Relaxed surfaces of HfSnIr (P-62m)

Miller indices refer to the conventional cell with roughly a = 7.3 Å, c = 3.6 Å. A slab's termination, or an adsorbate's site, needn't be the most stable one. Unless it was free, the lattice is the bulk crystal's, which may come from another functional.

A (11-21) slab (12 Hf, 12 Ir and 12 Sn atoms), relaxed in r2SCAN with the first 18 atoms held:
36
Lattice="8.1834 0 0 -1.5809 8.0292 0 0 0 24.095" pbc="T T F"
Ir 4.929 2.676 10.099
Ir 1.674 5.353 10.099
Hf 3.404 0.215 10.373
Hf -0.447 3.382 10.373
Sn 6.443 0.544 10.793
Hf 4.482 5.45 10.849
Sn -0.711 6.427 10.793
Sn 2.544 3.094 11.308
Ir 0.837 1.018 11.398
Ir 6.603 4.712 12.697
Ir 3.348 7.388 12.697
Hf 5.078 2.251 12.972
Hf 1.227 5.417 12.972
Sn 2.544 0.433 13.392
Sn -0.066 2.58 13.392
Hf 6.156 7.486 13.448
Sn 4.218 5.129 13.906
Ir 2.511 3.053 13.996
Sn 0.762 0.927 7.758
Ir 3.387 0.66 7.874
Ir -0.007 3.451 7.874
Sn 5.653 4.446 7.922
Sn 3.27 6.405 7.922
Hf 5.985 1.434 8.026
Hf 0.251 6.149 8.026
Hf 2.698 3.281 8.422
Ir 5.761 7.006 8.802
Ir 6.497 1.23 15.09
Ir -0.048 6.612 15.09
Hf 6.625 4.173 15.507
Hf 2.815 7.306 15.507
Hf 1.056 1.284 15.852
Sn 4.114 2.26 16.272
Sn 1.423 4.473 16.272
Ir 4.158 5.057 16.42
Sn 5.816 7.073 16.636

A (10-11) slab (12 Hf, 12 Ir and 12 Sn atoms), relaxed in r2SCAN with the first 14 atoms held:
36
Lattice="7.2986 0 0 3.6493 7.3246 0 0 0 27.4381" pbc="T T F"
Sn 0.975 0.412 11.548
Ir 3.649 0.052 11.758
Hf 2.879 2.805 12.291
Ir 7.299 2.805 12.291
Ir 3.649 5.558 12.823
Sn 8.274 5.198 13.034
Hf 5.859 0.654 13.55
Sn 5.348 3.74 13.888
Hf 5.859 6.827 14.225
Sn 8.274 2.282 14.741
Ir 3.649 1.922 14.952
Hf 2.879 4.675 15.485
Ir 7.299 4.675 15.485
Ir 7.299 0.104 16.017
Sn 5.188 0.252 7.525
Hf 5.728 3.284 8.223
Sn 4.54 5.942 8.168
Ir 7.208 5.704 8.838
Ir 7.319 0.934 9.076
Hf 2.829 0.922 9.268
Sn 8.373 3.375 9.601
Ir 3.735 3.81 9.877
Hf 9.54 6.13 10.271
Sn 5.378 1.837 10.737
Hf 5.897 4.984 11.053
Sn 8.229 7.053 16.228
Hf 5.858 2.475 16.68
Sn 5.365 5.663 17.063
Hf 2.227 1.357 17.502
Ir 3.764 3.699 17.966
Sn 8.422 4.133 18.142
Hf 10.098 6.594 18.481
Ir 7.272 6.547 18.713
Ir 7.114 1.868 18.822
Hf 5.847 4.147 19.509
Sn 4.492 1.487 19.667

A (30-32) slab (24 Hf, 24 Ir and 24 Sn atoms), relaxed in r2SCAN with the first 32 atoms held:
72
Lattice="7.2986 0 0 0 16.8253 0 0 0 25.2835" pbc="T T F"
Sn 5.348 0 10.556
Ir 0 5.608 10.556
Ir 3.649 8.413 10.556
Hf 6.528 8.413 10.556
Ir 0 11.217 10.556
Sn 4.625 10.903 10.832
Hf 5.859 13.731 10.811
Hf 2.21 12.728 11.692
Sn 0.975 15.556 11.671
Ir 0 1.221 11.947
Hf 2.879 1.221 11.947
Ir 3.649 4.025 11.947
Sn 1.698 9.634 11.947
Ir 3.649 15.242 11.947
Sn 0.975 3.712 12.222
Hf 2.21 6.54 12.201
Hf 5.859 5.537 13.082
Sn 4.625 8.364 13.062
Sn 5.348 2.442 13.337
Ir 0 8.051 13.337
Ir 3.649 10.855 13.337
Hf 6.528 10.855 13.337
Ir 0 13.659 13.337
Sn 4.625 13.346 13.612
Hf 5.859 16.174 13.592
Sn 0.975 1.173 14.452
Hf 2.21 15.17 14.473
Ir 3.649 0.859 14.727
Ir 0 3.664 14.727
Hf 2.879 3.664 14.727
Ir 3.649 6.468 14.727
Sn 1.698 12.076 14.727
Sn 4.525 3.56 7.318
Sn 4.496 8.695 7.678
Sn 5.256 14.566 7.652
Hf 5.716 0.865 7.843
Ir 3.796 5.971 7.91
Hf 6.435 6.102 8.029
Ir 7.11 3.417 8.16
Ir 7.174 9.076 8.228
Hf 5.816 11.461 8.289
Sn 1.003 13.176 8.572
Sn 1.728 7.292 8.919
Hf 2.153 10.434 9.024
Sn 1.089 1.266 9.161
Ir 0.025 15.586 9.173
Ir 3.731 1.759 9.343
Hf 2.865 15.617 9.317
Hf 2.212 4.177 9.388
Ir 3.681 12.977 9.364
Hf 5.888 3.139 10.351
Sn 4.598 5.963 10.375
Sn 0.948 6.114 14.909
Hf 2.238 8.938 14.932
Hf 5.861 7.899 15.895
Ir 0.082 10.318 15.941
Ir 0.031 15.924 15.919
Hf 6.514 13.284 15.967
Sn 4.738 10.81 16.122
Ir 3.675 13.315 16.111
Hf 5.802 1.642 16.26
Sn 5.378 4.784 16.365
Sn 4.652 15.725 16.711
Hf 2.167 0.616 16.995
Ir 3.524 3 17.055
Ir 3.461 8.659 17.124
Hf 2.785 5.975 17.254
Ir 0.147 6.106 17.374
Hf 2.067 11.211 17.44
Sn 0.847 3.381 17.605
Sn 1.607 14.336 17.632
Sn 0.876 8.516 17.966

A (20-21) slab (15 Hf, 15 Ir and 15 Sn atoms), relaxed in r2SCAN with the first 15 atoms held:
45
Lattice="7.2986 0 0 3.6493 9.7337 0 0 0 26.3229" pbc="T T F"
Hf 2.879 4.222 11.105
Ir 7.299 4.222 11.105
Sn 0.975 1.717 11.188
Ir 3.649 1.446 11.506
Hf 5.859 8.655 11.613
Sn 5.348 5.629 12.307
Hf 5.859 2.603 13.001
Ir 7.299 0.078 13.108
Sn 8.274 9.541 13.425
Hf 2.879 7.036 13.508
Ir 7.299 7.036 13.508
Sn 8.274 4.532 13.592
Ir 3.649 4.261 13.909
Hf 2.21 1.736 14.016
Sn 5.348 8.444 14.71
Sn 9.148 9.716 7.42
Sn 8.149 3.966 8.255
Sn 4.71 8.551 8.429
Hf 9.521 6.744 8.525
Ir 7.458 1.312 8.731
Ir 3.538 4.369 8.694
Hf 2.907 1.493 8.889
Ir 7.399 8.575 9.249
Hf 5.772 5.92 9.318
Sn 5.457 2.825 9.704
Hf 9.595 9.533 10.542
Ir 3.668 7.102 10.741
Sn 8.236 6.724 11.077
Hf 5.835 5.411 15.462
Ir 7.299 2.873 15.579
Sn 4.606 2.603 15.783
Ir 3.622 0.173 15.936
Hf 6.526 0.17 15.873
Sn 8.272 7.392 15.914
Ir 3.676 7.021 16.353
Hf 2.315 4.557 16.515
Sn 1.76 1.535 17.433
Ir 7.312 5.587 17.689
Hf 5.85 8.141 17.707
Hf 6.497 2.925 18.104
Ir 3.831 3.06 18.227
Ir 10.837 9.551 18.265
Hf 9.474 7.232 18.502
Sn 4.529 0.377 18.75
Sn 4.682 5.505 18.667
